Relaxed structures: Im-3m K(110) on P63/mmc V2AlC(0001)

4 cells of K(110) on 11 of V2AlC(0001), with [1-10] along [5-4-10]; the film is strained by +2.9% and −3.5% in the plane and +0.9% along its normal. The learned potential PET-MAD placed the film on the substrate, for up to three pairs of terminations. DFT then relaxed up to 6 Å on each side of the interface, with the rest of the substrate held and the rest of the film rigid, and the same atoms of each slab alone.

The interface (Al22C22K16V44), relaxed in r2SCAN+rVV10:
104
Lattice="-1.4399 7.4818 0 -10.0791 -2.4939 0 0 0 40.32" pbc="T T F"
Al -10.078 -0.827 7.294
Al -7.198 -0.827 7.294
Al -4.318 -0.827 7.294
Al -8.638 1.667 7.294
Al -5.758 1.667 7.294
Al -2.878 1.667 7.294
Al -10.078 4.161 7.294
Al -7.198 4.161 7.294
Al -4.318 4.161 7.294
Al -1.438 4.161 7.294
Al -2.878 6.655 7.294
V -8.639 -1.661 9.498
V -10.078 0.833 9.498
V -7.199 0.833 9.498
V -4.319 0.833 9.498
V -1.439 0.833 9.498
V -8.639 3.327 9.498
V -5.759 3.327 9.498
V -2.879 3.327 9.498
V -7.199 5.821 9.498
V -4.319 5.821 9.498
V -1.439 5.821 9.498
C -8.639 0.004 10.622
C -5.759 0.004 10.622
C -2.88 0.004 10.622
C 0 0.004 10.622
C -10.079 2.497 10.622
C -7.199 2.497 10.622
C -4.319 2.497 10.622
C -1.44 2.497 10.622
C -8.639 4.991 10.622
C -5.759 4.991 10.622
C -2.88 4.991 10.622
V -10.079 -0.829 11.754
V -7.199 -0.829 11.754
V -4.319 -0.829 11.754
V -8.639 1.665 11.754
V -5.759 1.665 11.754
V -2.879 1.665 11.754
V -10.079 4.159 11.754
V -7.199 4.159 11.754
V -4.319 4.159 11.754
V -1.44 4.159 11.754
V -2.879 6.653 11.754
Al -8.639 -1.663 13.902
Al -10.079 0.831 13.902
Al -7.199 0.831 13.902
Al -4.32 0.831 13.902
Al -1.44 0.831 13.902
Al -8.639 3.325 13.902
Al -5.76 3.325 13.902
Al -2.88 3.325 13.902
Al -7.199 5.819 13.902
Al -4.32 5.819 13.902
Al -1.44 5.819 13.902
V -10.085 -0.836 16.067
V -7.208 -0.844 16.063
V -4.322 -0.842 16.064
V -8.648 1.655 16.064
V -5.761 1.657 16.059
V -2.886 1.654 16.067
V -10.079 4.149 16.065
V -4.329 4.148 16.063
V -1.443 4.143 16.062
V -7.205 4.15 16.067
V -2.889 6.644 16.06
C -10.076 -2.492 17.194
C -8.645 -0.001 17.206
C -5.758 -0.002 17.191
C -2.881 0.002 17.208
C -10.076 2.492 17.203
C -7.201 2.499 17.197
C -4.319 2.492 17.204
C -1.442 2.494 17.212
C -8.643 4.987 17.216
C -5.761 4.987 17.208
C -2.885 4.987 17.194
V -7.191 0.843 18.239
V -1.438 5.828 18.239
V -8.643 -1.651 18.276
V -10.079 0.846 18.284
V -4.323 0.837 18.271
V -1.428 0.834 18.265
V -8.633 3.329 18.282
V -5.756 3.328 18.267
V -2.881 3.343 18.265
V -7.199 5.837 18.265
V -4.314 5.831 18.271
K -7.69 0.573 21.384
K -2.748 1.739 21.401
K -11.093 3.58 21.385
K -5.966 4.901 21.403
K -10.632 0.727 25.439
K -8.832 5.092 25.426
K -5.582 1.988 25.477
K -3.804 6.338 25.472
K -8.091 1.263 29.296
K -3.052 2.51 29.296
K -11.331 4.38 29.296
K -6.291 5.627 29.296
K -10.61 0.638 33.075
K -5.57 1.885 33.075
K -8.81 5.002 33.075
K -3.77 6.249 33.075

The strained slab of Im-3m K(110) alone (K16), relaxed in r2SCAN+rVV10:
16
Lattice="-1.4399 7.4818 0 -10.0791 -2.4939 0 0 0 25.6" pbc="T T F"
K -8.173 1.501 7.174
K -3.104 2.767 7.156
K -11.39 4.627 7.155
K -6.35 5.883 7.173
K -10.628 0.66 10.948
K -5.581 1.92 10.932
K -8.828 5.014 10.937
K -3.791 6.29 10.954
K -8.113 1.267 14.667
K -3.073 2.514 14.667
K -11.352 4.384 14.667
K -6.313 5.631 14.667
K -10.631 0.642 18.445
K -5.592 1.889 18.445
K -8.831 5.006 18.445
K -3.792 6.253 18.445

The interface (Al22C22K16V44), relaxed in r2SCAN+rVV10:
104
Lattice="-1.4399 7.4818 0 -10.0791 -2.4939 0 0 0 38.4" pbc="T T F"
V -10.08 -0.833 6.594
V -7.2 -0.833 6.594
V -4.321 -0.833 6.594
V -8.64 1.661 6.594
V -5.761 1.661 6.594
V -2.881 1.661 6.594
V -10.08 4.155 6.594
V -7.2 4.155 6.594
V -4.321 4.155 6.594
V -1.441 4.155 6.594
V -2.881 6.649 6.594
C -8.639 -0.001 7.658
C -5.759 -0.001 7.658
C -2.879 -0.001 7.658
C 0 -0.001 7.658
C -10.079 2.493 7.658
C -7.199 2.493 7.658
C -4.319 2.493 7.658
C -1.44 2.493 7.658
C -8.639 4.987 7.658
C -5.759 4.987 7.658
C -2.879 4.987 7.658
V -8.637 -1.663 8.793
V -10.077 0.831 8.793
V -7.197 0.831 8.793
V -4.317 0.831 8.793
V -1.438 0.831 8.793
V -8.637 3.325 8.793
V -5.757 3.325 8.793
V -2.877 3.325 8.793
V -7.197 5.819 8.793
V -4.317 5.819 8.793
V -1.438 5.819 8.793
Al -10.079 -0.831 10.944
Al -7.199 -0.831 10.944
Al -4.32 -0.831 10.944
Al -8.639 1.663 10.944
Al -5.759 1.663 10.944
Al -2.88 1.663 10.944
Al -10.079 4.157 10.944
Al -7.199 4.157 10.944
Al -4.32 4.157 10.944
Al -1.44 4.157 10.944
Al -2.88 6.651 10.944
V -8.636 -1.662 13.087
V -10.078 0.831 13.09
V -7.198 0.83 13.09
V -4.316 0.828 13.09
V -1.44 0.829 13.089
V -8.637 3.323 13.09
V -5.758 3.325 13.086
V -2.876 3.325 13.089
V -7.197 5.818 13.089
V -4.318 5.82 13.091
V -1.438 5.816 13.089
C -8.638 0 14.216
C -5.758 -0.004 14.212
C -2.882 -0.003 14.22
C -10.08 2.487 14.216
C -7.2 2.494 14.213
C -4.322 2.491 14.208
C -1.443 2.494 14.213
C -8.643 4.989 14.211
C -5.761 4.986 14.214
C -2.876 4.989 14.215
C -1.44 7.479 14.209
V -10.085 -0.834 15.326
V -7.196 -0.832 15.341
V -4.327 -0.837 15.348
V -8.64 1.663 15.344
V -5.764 1.657 15.328
V -2.886 1.662 15.336
V -10.085 4.15 15.328
V -7.208 4.158 15.333
V -4.318 4.153 15.327
V -1.444 4.153 15.349
V -2.88 6.652 15.34
Al -8.654 -1.685 17.407
Al -5.755 3.336 17.401
Al -10.045 0.793 17.476
Al -7.192 0.827 17.517
Al -4.348 0.832 17.486
Al -1.441 0.871 17.485
Al -8.66 3.337 17.511
Al -2.896 3.31 17.501
Al -7.192 5.808 17.53
Al -4.294 5.772 17.473
Al -1.453 5.83 17.504
K -7.95 -1.443 20.689
K -2.949 -0.223 20.674
K -6.204 2.861 20.689
K -1.165 4.145 20.688
K -5.386 -1.126 24.416
K -0.354 0.123 24.411
K -8.634 1.992 24.416
K -3.596 3.236 24.42
K -7.911 -1.775 28.214
K -2.871 -0.528 28.214
K -6.111 2.59 28.214
K -1.071 3.837 28.214
K -5.39 -1.153 31.993
K -0.35 0.094 31.993
K -8.63 1.965 31.993
K -3.59 3.212 31.993
